Relaxed surfaces of Cu2HgGeS4 (Pmn21)

Miller indices refer to the conventional cell with roughly a = 7.7 Å, b = 6.5 Å, c = 6.3 Å. A slab's termination, or an adsorbate's site, needn't be the most stable one. Unless it was free, the lattice is the bulk crystal's, which may come from another functional.

A (010) slab (8 Cu, 4 Ge, 4 Hg and 16 S atoms), relaxed in r2SCAN:
32
Lattice="6.3155 0 0 0 7.7042 0 0 0 25.1944" pbc="T T F"
S 5.421 1.763 7.044
S 5.421 5.941 7.044
S 2.166 0 7.786
Cu 3.333 1.868 7.767
Cu 3.333 5.836 7.767
Ge 6.236 0 8.131
Hg 6.229 3.852 8.244
S 2.502 3.852 8.374
Hg 3.184 0 10.24
S 5.741 0 10.347
Ge 3.121 3.852 10.548
S 5.36 3.852 10.697
Cu 6.298 1.923 11.478
Cu 6.298 5.781 11.478
S 2.272 2.052 11.58
S 2.272 5.652 11.58
S 5.43 1.8 13.614
S 5.43 5.905 13.614
Cu 3.14 1.929 13.716
Cu 3.14 5.775 13.716
S 2.202 0 14.497
Ge 6.279 0 14.646
S 2.584 3.852 14.847
Hg 0.026 3.852 14.954
S 5.66 0 16.82
Hg 3.071 0 16.95
Ge 3.078 3.852 17.064
Cu 0.175 1.984 17.427
S 5.324 3.852 17.409
Cu 0.175 5.72 17.427
S 2.263 2.089 18.151
S 2.263 5.615 18.151

A (110) slab (12 Cu, 6 Ge, 6 Hg and 24 S atoms), relaxed in r2SCAN:
48
Lattice="6.3155 0 0 0 10.1083 0 0 0 28.1728" pbc="T T F"
S 2.622 0.253 7.033
S 5.334 7.817 7.549
Hg 0.275 9.935 7.552
Cu 3.249 8.453 8.019
S 2.334 3.677 8.264
Ge 3.104 1.679 8.72
S 5.371 1.713 8.796
Cu 0.236 3.59 8.903
S 2.147 7.033 9.294
Ge 6.222 7.196 9.514
Cu 3.052 5.024 9.945
S 5.348 5.172 9.871
Cu 6.3 0.769 10.666
S 2.269 0.945 10.694
Hg 3.153 8.658 11.07
S 5.711 8.678 11.142
S 2.542 4.378 12.086
Hg -0.001 4.361 12.159
Cu 3.134 2.18 12.427
S 5.412 1.967 12.454
Cu 6.286 7.943 13.238
S 2.262 7.876 13.374
Ge 3.104 5.825 13.727
S 5.348 5.963 13.896
S 2.19 1.209 14.277
Ge 6.262 1.348 14.446
S 5.42 9.405 14.799
Cu 3.128 9.338 14.934
Cu 6.291 4.992 15.746
S 2.254 5.206 15.719
Hg 3.157 2.811 16.014
S 5.7 2.795 16.087
S 2.553 8.602 17.031
Hg 6.31 8.623 17.103
S 5.427 6.227 17.479
Cu 3.142 6.404 17.507
Cu 6.21 2.149 18.227
S 2.19 2 18.302
Ge 3.064 10.085 18.659
S 5.305 0.14 18.879
Cu 3.393 3.583 19.27
S 2.213 5.459 19.377
Ge 6.261 5.493 19.452
S 5.492 3.496 19.908
Cu 0.091 8.827 20.154
Hg 3.433 7.346 20.621
S 2.177 9.463 20.624
S 5.78 6.92 21.139

A (230) slab (24 Cu, 12 Ge, 12 Hg and 48 S atoms), relaxed in r2SCAN:
96
Lattice="6.3155 0 0 0 26.561 0 0 0 25.5688" pbc="T T F"
S 2.231 4.263 6.984
S 5.349 8.619 7.091
S 2.615 11.187 7.127
S 5.319 2.192 7.226
Hg 0.249 10.713 7.57
Cu 0.153 4.014 7.658
Cu 3.256 9.117 7.712
Ge 3.316 2.635 7.914
S 2.16 7.449 8.659
S 5.922 25.264 8.675
S 5.351 5.54 8.844
Cu 6.24 0.926 8.887
Cu 3.034 5.281 8.857
Ge 6.228 7.602 8.885
S 2.327 14.368 8.944
S 2.185 1.094 8.996
Ge 3.094 12.314 9.023
S 5.365 12.375 9.097
S 5.356 18.694 9.069
S 2.564 21.228 9.136
Hg 3.669 25.409 9.366
Cu 0.226 14.203 9.577
Hg 0.169 20.837 9.63
Cu 3.256 19.163 9.665
S 2.146 17.509 10.617
Hg 3.151 8.77 10.703
Cu 6.295 11.045 10.728
Cu 3.111 2.141 10.82
S 5.721 8.783 10.752
S 2.272 11.21 10.818
Cu 3.041 15.397 10.84
S 5.345 15.592 10.819
Cu 6.241 24.567 10.793
S 5.409 1.942 10.874
S 2.508 4.391 10.946
Ge 6.217 17.662 10.864
Hg 6.269 4.346 10.974
Ge 3.102 22.248 11.06
S 2.209 24.305 11.099
S 5.341 22.426 11.206
S 2.181 0.961 12.595
Cu 6.281 7.683 12.688
S 5.407 11.916 12.696
Hg 3.131 18.783 12.658
S 5.423 25.523 12.734
Ge 6.245 1.047 12.757
Ge 3.087 5.529 12.812
S 2.265 7.614 12.835
Cu 3.111 12.101 12.776
S 2.534 14.343 12.811
S 5.692 18.794 12.758
Cu 6.269 21.037 12.793
Hg 6.289 14.355 12.911
S 2.249 21.222 12.873
Cu 3.124 25.455 12.881
S 5.339 5.616 12.974
S 2.183 10.711 14.363
S 5.367 8.833 14.47
Ge 6.259 10.89 14.508
Hg 3.111 2.23 14.595
S 5.665 2.186 14.623
Cu 6.269 4.435 14.749
S 2.252 4.634 14.695
Ge 3.059 15.476 14.705
S 2.188 17.545 14.749
Cu 6.198 17.741 14.729
Cu 3.083 8.57 14.776
S 5.429 21.928 14.75
Cu 3.137 22.092 14.841
S 2.564 24.355 14.817
Hg 6.309 24.367 14.866
S 5.303 15.629 14.952
Hg 3.327 12.301 15.939
Cu 0.099 13.974 15.904
Cu 3.384 18.934 15.992
Hg 0.511 7.729 16.203
S 5.722 11.91 16.433
S 2.198 14.444 16.5
S 2.208 20.763 16.472
Ge 6.252 20.823 16.546
S 5.343 5.482 16.573
S 5.484 18.77 16.625
S 2.194 1.037 16.725
Cu 6.192 1.295 16.712
Cu 3.082 5.65 16.682
Ge 3.07 25.536 16.684
S 2.764 7.874 16.894
S 5.318 25.688 16.91
Ge 0.158 3.942 17.655
Cu 3.311 2.563 17.911
Cu 0.098 24.02 17.857
Hg 3.407 22.425 17.999
S 2.161 4.384 18.342
S 5.773 21.951 18.442
S 2.191 24.518 18.478
S 5.389 2.313 18.585
